Relaxed point defects in Ca3GeS4 (Pmn21)

Each is one defect in a periodic cell, named by the atoms that it adds and removes. Nearby atoms may have rearranged, and its site needn't be the most stable one. Unless it was free, the lattice is the bulk crystal's, which may come from another functional.

P in place of one S atom (Ca18Ge6PS23, charge +1), loosely relaxed in r2SCAN:
48
Lattice="0 5.6865 -8.051 8.0575 -5.6865 0 -8.0575 -5.6865 -8.051" pbc="T T T"
S -4.041 -2.836 -16.029
S -6.323 0.054 -14.352
S -1.762 -5.65 -14.287
Ca -2.075 -2.835 -13.976
S -8.05 -2.844 -12.061
Ca 0.019 -5.694 -12.021
S 0.01 -2.845 -11.982
S -4.058 -2.561 -12.036
Ca 0.018 -0.006 -11.872
Ge -4.078 -5.812 -11.791
Ge -4.102 -0.123 -11.783
S -2.22 -5.692 -10.225
S 2.183 -5.697 -10.172
S -2.272 -0.019 -10.212
Ca -6.001 -2.855 -10.062
S 2.254 -0.03 -10.143
Ca -2.034 -2.867 -10.02
Ca 2.042 -2.863 -9.999
Ca -2.025 2.845 -10.021
P 0 -8.204 -8.058
Ca -4.012 -5.689 -8.029
S 0.002 -3.561 -8.044
S 4.034 -2.854 -7.979
S -3.988 -2.849 -7.972
Ca -4.011 -0.011 -8.008
Ca 4.053 0.001 -7.995
S -0.006 2.451 -8.043
Ge -0.06 0.056 -7.78
Ge -0.058 -10.614 -7.67
Ge -0.003 -5.815 -7.35
S -1.818 -0.01 -6.159
S 1.793 -0.024 -6.202
S -1.86 -5.683 -6.012
S 1.881 -5.695 -6.012
Ca 2.005 -2.854 -5.997
Ca 6.078 -2.874 -6.022
Ca -1.987 -2.848 -5.974
Ca 1.971 2.813 -6.032
Ca 2.08 -8.534 -5.931
S 0.013 -2.854 -3.962
S 4.014 -2.553 -4.023
Ca 0.013 -0.001 -3.977
S 4.053 -8.274 -3.943
Ge 4.012 -5.835 -3.695
S 5.888 -5.699 -2.124
S 2.187 -0.047 -2.129
Ca 2.045 -2.854 -1.977
Ca 5.996 -2.83 -2.032

P in place of one S atom (Ca18Ge6PS23, atomic moments summing to 0.6 μB), loosely relaxed in r2SCAN:
48
Lattice="0 5.6865 -8.051 8.0575 -5.6865 0 -8.0575 -5.6865 -8.051" pbc="T T T"
S -4.036 -2.864 -16.031
Ge -0.049 -5.615 -15.692
S -6.229 -0.015 -14.193
S -1.827 -5.729 -14.146
Ca -6.067 -2.839 -14.062
Ca -2.026 -2.906 -14.005
Ca 0.026 -5.708 -11.984
S -8.041 -2.863 -12.032
S 0.023 -2.865 -11.991
S -4.028 -2.566 -12.016
Ca 0.033 -0.022 -11.989
Ge -4.07 -5.811 -11.778
Ge -4.059 -0.125 -11.782
S -5.842 -5.718 -10.169
S -2.207 -5.69 -10.194
S 2.221 -5.692 -10.166
S -2.209 -0.004 -10.205
S 2.234 -0.032 -10.164
Ca -6.003 -2.866 -10.03
Ca 2.045 -2.859 -10.003
Ca -2.002 -2.839 -10.009
Ca -1.997 2.862 -10.009
P -0.001 -8.58 -8.016
Ca -4.003 -5.705 -8.006
S -3.984 -2.867 -7.978
S 4.05 -2.869 -7.977
S 0.012 -2.586 -8.012
Ca -3.991 -0.021 -7.999
Ca 4.06 -0.012 -7.992
S -0.002 3.2 -8.006
Ge -0.043 -0.119 -7.77
Ge -0.009 -6.26 -7.603
S -1.79 -5.738 -6.159
S 1.815 -5.728 -6.179
S -1.795 -0.039 -6.152
S 1.812 -0.002 -6.188
Ca 2.051 -8.576 -5.967
Ca -1.96 -2.871 -6.004
Ca 6.076 -2.873 -5.994
Ca 1.996 -2.835 -6.017
S 4.057 -8.257 -3.964
S 0.023 -2.873 -3.963
S 4.01 -2.566 -3.992
Ca 0.03 -0.009 -3.965
Ge 3.996 -5.816 -3.725
S 5.853 -5.692 -2.151
Ca 6.013 -2.839 -1.998
Ca 2.022 -2.856 -1.948

P in place of one S atom (Ca36Ge12PS47, charge -1), loosely relaxed in r2SCAN:
96
Lattice="-8.0575 5.6865 -8.051 -8.0575 5.6865 8.051 8.0575 11.373 0" pbc="T T T"
Ca -4.036 11.366 -7.992
Ge -8.063 6.053 -7.708
S -6.209 5.704 -6.106
S -6.201 11.344 -6.104
S -1.838 11.387 -6.135
S -1.86 17.079 -6.108
Ca -6.037 8.52 -5.964
Ca -2.011 14.226 -5.969
S -4.053 3.11 -3.965
Ca -8.065 5.695 -3.958
S 0.008 8.527 -3.955
Ca -8.056 11.361 -3.958
Ca -0.002 11.374 -3.961
S -4.04 14.479 -3.953
S -8.051 8.526 -3.912
S -4.012 8.788 -3.932
S -8.048 14.209 -3.941
S -0.004 14.219 -3.947
Ge -4.034 5.564 -3.732
Ge -4.026 11.23 -3.729
Ge -4.041 16.928 -3.738
S -5.862 5.684 -2.108
S -2.194 5.682 -2.115
S -10.257 11.369 -2.106
S -5.856 11.369 -2.104
S -2.186 11.377 -2.103
S 2.19 11.371 -2.114
S -5.877 17.055 -2.107
S -2.207 17.055 -2.107
Ca -2.043 2.857 -1.972
Ca -10.075 14.228 -1.96
Ca -10.085 8.539 -1.95
Ca -6.029 8.538 -1.931
Ca -1.984 8.536 -1.92
Ca 1.996 8.536 -1.92
Ca -6.036 14.226 -1.947
Ca -2.017 14.226 -1.942
Ca 2.003 14.228 -1.93
Ca -6.046 19.916 -1.938
P -0.003 2.809 0.059
Ca -4.019 5.676 0.063
S -8.064 8.295 0.075
S -12.091 8.536 0.084
S -4.02 8.523 0.084
S 0.005 8.526 0.061
S 4.037 8.527 0.08
Ca -12.098 11.383 0.065
Ca -4.02 11.37 0.064
Ca 4.026 11.379 0.062
S -8.058 13.961 0.072
S -0.014 14.041 0.072
S -12.05 14.216 0.075
S -4.031 14.218 0.079
S 4.006 14.213 0.077
Ca -4.041 17.064 0.063
S -8.073 19.65 0.071
Ge -8.062 5.805 0.285
Ge -0.001 11.425 0.273
Ge -8.059 11.502 0.291
Ge -8.069 17.202 0.284
Ge -0.001 5.356 0.353
S -6.226 5.692 1.912
S -1.848 5.659 1.943
S -9.891 11.38 1.911
S -6.222 11.38 1.912
S -1.831 11.375 1.906
S 1.836 11.375 1.909
S -6.235 17.073 1.91
S -1.839 17.066 1.908
Ca -1.962 8.519 2.045
Ca 1.975 8.52 2.04
Ca -2.018 2.838 2.092
Ca -10.064 8.525 2.079
Ca -6.05 8.52 2.066
Ca -10.059 14.211 2.082
Ca -6.052 14.211 2.072
Ca -1.998 14.21 2.067
Ca 1.985 14.21 2.055
Ca -6.068 19.911 2.069
S -4.055 3.094 4.107
Ca -8.062 5.697 4.087
S -8.054 8.531 4.078
S -4.014 8.787 4.076
Ca -8.059 11.369 4.09
Ca 0 11.371 4.075
S -0.003 14.22 4.108
S -4.04 14.475 4.094
Ge -4.029 5.54 4.314
Ge -4.025 11.236 4.308
Ge -4.036 16.925 4.317
S -5.862 5.68 5.933
S -5.852 11.364 5.924
S -2.192 11.373 5.935
S -2.205 17.057 5.931
Ca -6.016 8.535 6.084
Ca -2.034 14.232 6.095
